Relaxed structures: Fm-3m Co2MnGe(100) on P4/nmm LaCuOSe(102)

3 cells of Co2MnGe(100) on 1 of LaCuOSe(102), with [011] along [010]; the film is strained by +0.8% and −0.9% in the plane and +0.1% along its normal. The learned potential PET-MAD placed the film on the substrate, for up to three pairs of terminations. DFT then relaxed up to 6 Å on each side of the interface, with the rest of the substrate held and the rest of the film rigid, and the same atoms of each slab alone.

The interface (30 Co, 14 Cu, 15 Ge, 14 La, 15 Mn, 14 O and 14 Se atoms), relaxed in r2SCAN+rVV10:
116
Lattice="4.0426 0 0 0 11.9122 0 0 0 48" pbc="T T F"
O 0 1.399 7.01
Se 4.042 9.895 7.368
Cu 0.002 7.51 7.527
La 4.041 3.62 7.686
La 2.017 0.488 7.758
Se 2.021 6.237 7.765
O 2.021 2.746 8.453
Cu 2.023 8.868 8.453
Cu 0.005 10.063 9.833
O 4.042 4.103 9.936
Se 0.002 0.611 10.392
La 4.042 6.408 10.559
La 2.019 3.207 10.807
Se 2.024 8.999 10.917
O 2.022 5.494 11.39
Cu 2.024 11.438 11.37
Cu 0 0.937 12.867
O 0 6.893 12.867
Se 0 3.389 13.354
La 0 9.172 13.513
La 2.021 5.986 13.706
Se 2.021 11.77 13.865
Cu 2.021 2.309 14.352
O 2.021 8.265 14.352
Cu 0 3.681 15.836
O 0 9.637 15.836
Se 0 6.133 16.323
La 0 0.004 16.482
La 2.021 8.729 16.675
Se 2.021 2.601 16.834
Cu 2.021 5.053 17.32
O 2.021 11.009 17.32
O 0 0.469 18.805
Cu 0 6.425 18.805
Se 0 8.876 19.291
La 0 2.748 19.451
La 2.021 11.473 19.644
Se 2.021 5.345 19.803
O 2.021 1.84 20.289
Cu 2.021 7.797 20.289
O 4.041 3.223 21.767
Cu 4.013 9.165 21.763
Se 4.041 11.63 22.219
La 4.033 5.508 22.376
La 2.022 2.308 22.628
Se 1.996 8.095 22.78
Cu 2.024 10.546 23.118
O 2.016 4.613 23.222
Cu 3.96 0.041 24.725
O 4.017 6.029 24.714
Se 0.067 2.429 25.287
La 3.997 8.286 25.389
La 1.997 5.082 25.517
Se 1.959 10.852 25.62
O 1.973 7.38 26.224
Cu 1.964 1.287 26.632
Mn 1.918 7.248 28.199
Mn 1.908 11.034 28.199
Mn 1.899 3.204 28.322
Ge 3.902 1.196 28.424
Ge 3.938 5.161 28.399
Ge 3.938 9.16 28.514
Co 1.887 1.181 29.721
Co 1.911 5.191 29.728
Co 3.916 3.176 29.772
Co 3.934 7.155 29.763
Co 1.913 9.149 29.807
Co 3.919 11.146 29.764
Mn 3.915 1.202 31.202
Ge 1.898 3.192 31.205
Mn 3.929 5.174 31.194
Ge 1.909 7.158 31.196
Mn 3.93 9.145 31.23
Ge 1.901 11.129 31.207
Co 1.897 1.203 32.612
Co 3.92 3.189 32.62
Co 1.905 5.175 32.617
Co 3.927 7.155 32.624
Co 1.906 9.142 32.635
Co 3.922 11.135 32.626
Ge 3.924 1.204 34.039
Mn 1.902 3.189 34.039
Ge 3.924 5.175 34.039
Mn 1.902 7.16 34.039
Ge 3.924 9.145 34.039
Mn 1.902 11.131 34.039
Co 1.902 1.204 35.457
Co 3.924 3.189 35.457
Co 1.902 5.175 35.457
Co 3.924 7.16 35.457
Co 1.902 9.145 35.457
Co 3.924 11.131 35.457
Mn 3.924 1.204 36.875
Ge 1.902 3.189 36.875
Mn 3.924 5.175 36.875
Ge 1.902 7.16 36.875
Mn 3.924 9.145 36.875
Ge 1.902 11.131 36.875
Co 1.902 1.204 38.293
Co 3.924 3.189 38.293
Co 1.902 5.175 38.293
Co 3.924 7.16 38.293
Co 1.902 9.145 38.293
Co 3.924 11.131 38.293
Ge 3.924 1.204 39.711
Mn 1.902 3.189 39.711
Ge 3.924 5.175 39.711
Mn 1.902 7.16 39.711
Ge 3.924 9.145 39.711
Mn 1.902 11.131 39.711
Co 1.902 1.204 41.129
Co 3.924 3.189 41.129
Co 1.902 5.175 41.129
Co 3.924 7.16 41.129
Co 1.902 9.145 41.129
Co 3.924 11.131 41.129

The strained slab of Fm-3m Co2MnGe(100) alone (30 Co, 15 Ge and 15 Mn atoms), relaxed in r2SCAN+rVV10:
60
Lattice="4.0426 0 0 0 11.9122 0 0 0 25.92" pbc="T T F"
Mn 1.894 3.213 6.48
Mn 1.894 7.184 6.48
Mn 1.894 11.155 6.48
Ge 3.916 1.228 6.634
Ge 3.916 5.199 6.634
Ge 3.916 9.169 6.634
Co 1.894 1.228 7.962
Co 3.915 3.213 7.962
Co 1.894 5.199 7.962
Co 3.915 7.184 7.962
Co 1.894 9.17 7.962
Co 3.915 11.155 7.962
Mn 3.915 1.228 9.418
Ge 1.894 3.213 9.423
Mn 3.915 5.199 9.418
Ge 1.894 7.184 9.423
Mn 3.915 9.169 9.418
Ge 1.894 11.155 9.423
Co 1.894 1.228 10.836
Co 3.915 3.213 10.832
Co 1.894 5.199 10.836
Co 3.915 7.184 10.832
Co 1.894 9.169 10.836
Co 3.915 11.155 10.832
Ge 3.915 1.228 12.251
Mn 1.894 3.213 12.251
Ge 3.915 5.199 12.251
Mn 1.894 7.184 12.251
Ge 3.915 9.169 12.251
Mn 1.894 11.155 12.251
Co 1.894 1.228 13.669
Co 3.915 3.213 13.669
Co 1.894 5.199 13.669
Co 3.915 7.184 13.669
Co 1.894 9.169 13.669
Co 3.915 11.155 13.669
Mn 3.915 1.228 15.087
Ge 1.894 3.213 15.087
Mn 3.915 5.199 15.087
Ge 1.894 7.184 15.087
Mn 3.915 9.169 15.087
Ge 1.894 11.155 15.087
Co 1.894 1.228 16.505
Co 3.915 3.213 16.505
Co 1.894 5.199 16.505
Co 3.915 7.184 16.505
Co 1.894 9.169 16.505
Co 3.915 11.155 16.505
Ge 3.915 1.228 17.923
Mn 1.894 3.213 17.923
Ge 3.915 5.199 17.923
Mn 1.894 7.184 17.923
Ge 3.915 9.169 17.923
Mn 1.894 11.155 17.923
Co 1.894 1.228 19.341
Co 3.915 3.213 19.341
Co 1.894 5.199 19.341
Co 3.915 7.184 19.341
Co 1.894 9.169 19.341
Co 3.915 11.155 19.341

The interface (30 Co, 14 Cu, 15 Ge, 14 La, 15 Mn, 14 O and 14 Se atoms), relaxed in r2SCAN+rVV10:
116
Lattice="4.0426 0 0 0 11.9122 0 0 0 48" pbc="T T F"
O 0 1.399 7.139
Se 4.042 9.895 7.497
Cu 0.002 7.51 7.657
La 4.041 3.62 7.815
La 2.017 0.488 7.887
Se 2.021 6.237 7.894
O 2.021 2.746 8.582
Cu 2.023 8.868 8.582
Cu 0.005 10.063 9.962
O 4.042 4.103 10.065
Se 0.002 0.611 10.521
La 4.042 6.408 10.688
La 2.019 3.207 10.936
Se 2.024 8.999 11.046
O 2.022 5.494 11.519
Cu 2.024 11.438 11.499
Cu 0 0.937 12.996
O 0 6.893 12.996
Se 0 3.389 13.483
La 0 9.172 13.642
La 2.021 5.986 13.835
Se 2.021 11.77 13.994
Cu 2.021 2.309 14.481
O 2.021 8.265 14.481
Cu 0 3.681 15.965
O 0 9.637 15.965
Se 0 6.133 16.452
La 0 0.004 16.611
La 2.021 8.729 16.804
Se 2.021 2.601 16.963
Cu 2.021 5.053 17.45
O 2.021 11.009 17.45
O 0 0.469 18.934
Cu 0 6.425 18.934
Se 0 8.876 19.42
La 0 2.748 19.58
La 2.021 11.473 19.773
Se 2.021 5.345 19.932
O 2.021 1.84 20.418
Cu 2.021 7.797 20.418
O 4.042 3.208 21.91
Cu 4.039 9.148 21.883
Se 0.001 11.603 22.364
La 4.042 5.497 22.535
La 2.021 2.298 22.756
Se 2.019 8.112 22.916
O 2.02 4.593 23.351
Cu 2.023 10.581 23.372
Cu 0.003 11.834 24.826
O 4.041 5.987 24.884
Se 4.04 2.344 25.386
La 4.042 8.278 25.523
La 2.02 5.067 25.674
Se 2.025 10.837 25.89
O 2.02 7.411 26.286
Cu 2.016 1.66 26.787
Co 4.037 2.483 27.901
Co 2.028 7.382 28.196
Co 2.012 11.385 28.212
Co 2.015 3.835 28.315
Co 4.037 5.601 28.346
Co 4.027 9.864 28.306
Mn 2.015 1.68 29.524
Ge 4.039 7.698 29.676
Mn 2.012 9.559 29.701
Ge 4.036 11.707 29.722
Ge 4.037 3.74 29.881
Mn 2.016 5.695 29.858
Co 4.037 1.709 31.11
Co 4.035 9.634 31.131
Co 2.015 11.635 31.098
Co 2.015 3.66 31.196
Co 4.037 5.692 31.22
Co 2.015 7.664 31.185
Mn 4.036 11.629 32.548
Ge 2.015 1.681 32.559
Mn 4.037 3.673 32.602
Ge 2.015 5.675 32.607
Mn 4.036 7.678 32.583
Ge 2.014 9.663 32.565
Co 4.036 1.705 34.001
Co 2.015 3.69 34.001
Co 4.036 5.676 34.001
Co 2.015 7.661 34.001
Co 4.036 9.646 34.001
Co 2.015 11.632 34.001
Mn 2.015 1.705 35.419
Ge 4.036 3.69 35.419
Mn 2.015 5.676 35.419
Ge 4.036 7.661 35.419
Mn 2.015 9.646 35.419
Ge 4.036 11.632 35.419
Co 4.036 1.705 36.837
Co 2.015 3.69 36.837
Co 4.036 5.676 36.837
Co 2.015 7.661 36.837
Co 4.036 9.646 36.837
Co 2.015 11.632 36.837
Ge 2.015 1.705 38.255
Mn 4.036 3.69 38.255
Ge 2.015 5.676 38.255
Mn 4.036 7.661 38.255
Ge 2.015 9.646 38.255
Mn 4.036 11.632 38.255
Co 4.036 1.705 39.673
Co 2.015 3.69 39.673
Co 4.036 5.676 39.673
Co 2.015 7.661 39.673
Co 4.036 9.646 39.673
Co 2.015 11.632 39.673
Mn 2.015 1.705 41.091
Ge 4.036 3.69 41.091
Mn 2.015 5.676 41.091
Ge 4.036 7.661 41.091
Mn 2.015 9.646 41.091
Ge 4.036 11.632 41.091

The strained slab of Fm-3m Co2MnGe(100) alone (30 Co, 15 Ge and 15 Mn atoms), relaxed in r2SCAN+rVV10:
60
Lattice="4.0426 0 0 0 11.9122 0 0 0 25.92" pbc="T T F"
Co 4.034 1.691 6.443
Co 2.013 3.677 6.44
Co 4.034 5.662 6.443
Co 2.013 7.648 6.44
Co 4.034 9.633 6.443
Co 2.013 11.618 6.44
Mn 2.013 1.692 8.001
Ge 4.034 3.677 7.984
Mn 2.013 5.662 8.001
Ge 4.034 7.648 7.984
Mn 2.013 9.633 8.001
Ge 4.034 11.618 7.984
Co 4.034 1.692 9.407
Co 2.012 3.677 9.411
Co 4.034 5.662 9.407
Co 2.012 7.648 9.411
Co 4.034 9.633 9.407
Co 2.012 11.618 9.411
Ge 2.013 1.692 10.837
Mn 4.034 3.677 10.829
Ge 2.013 5.662 10.837
Mn 4.034 7.648 10.83
Ge 2.013 9.633 10.837
Mn 4.034 11.618 10.829
Co 4.034 1.692 12.251
Co 2.013 3.677 12.251
Co 4.034 5.662 12.251
Co 2.013 7.648 12.251
Co 4.034 9.633 12.251
Co 2.013 11.618 12.251
Mn 2.013 1.692 13.669
Ge 4.034 3.677 13.669
Mn 2.013 5.662 13.669
Ge 4.034 7.648 13.669
Mn 2.013 9.633 13.669
Ge 4.034 11.618 13.669
Co 4.034 1.692 15.087
Co 2.013 3.677 15.087
Co 4.034 5.662 15.087
Co 2.013 7.648 15.087
Co 4.034 9.633 15.087
Co 2.013 11.618 15.087
Ge 2.013 1.692 16.505
Mn 4.034 3.677 16.505
Ge 2.013 5.662 16.505
Mn 4.034 7.648 16.505
Ge 2.013 9.633 16.505
Mn 4.034 11.618 16.505
Co 4.034 1.692 17.923
Co 2.013 3.677 17.923
Co 4.034 5.662 17.923
Co 2.013 7.648 17.923
Co 4.034 9.633 17.923
Co 2.013 11.618 17.923
Mn 2.013 1.692 19.341
Ge 4.034 3.677 19.341
Mn 2.013 5.662 19.341
Ge 4.034 7.648 19.341
Mn 2.013 9.633 19.341
Ge 4.034 11.618 19.341
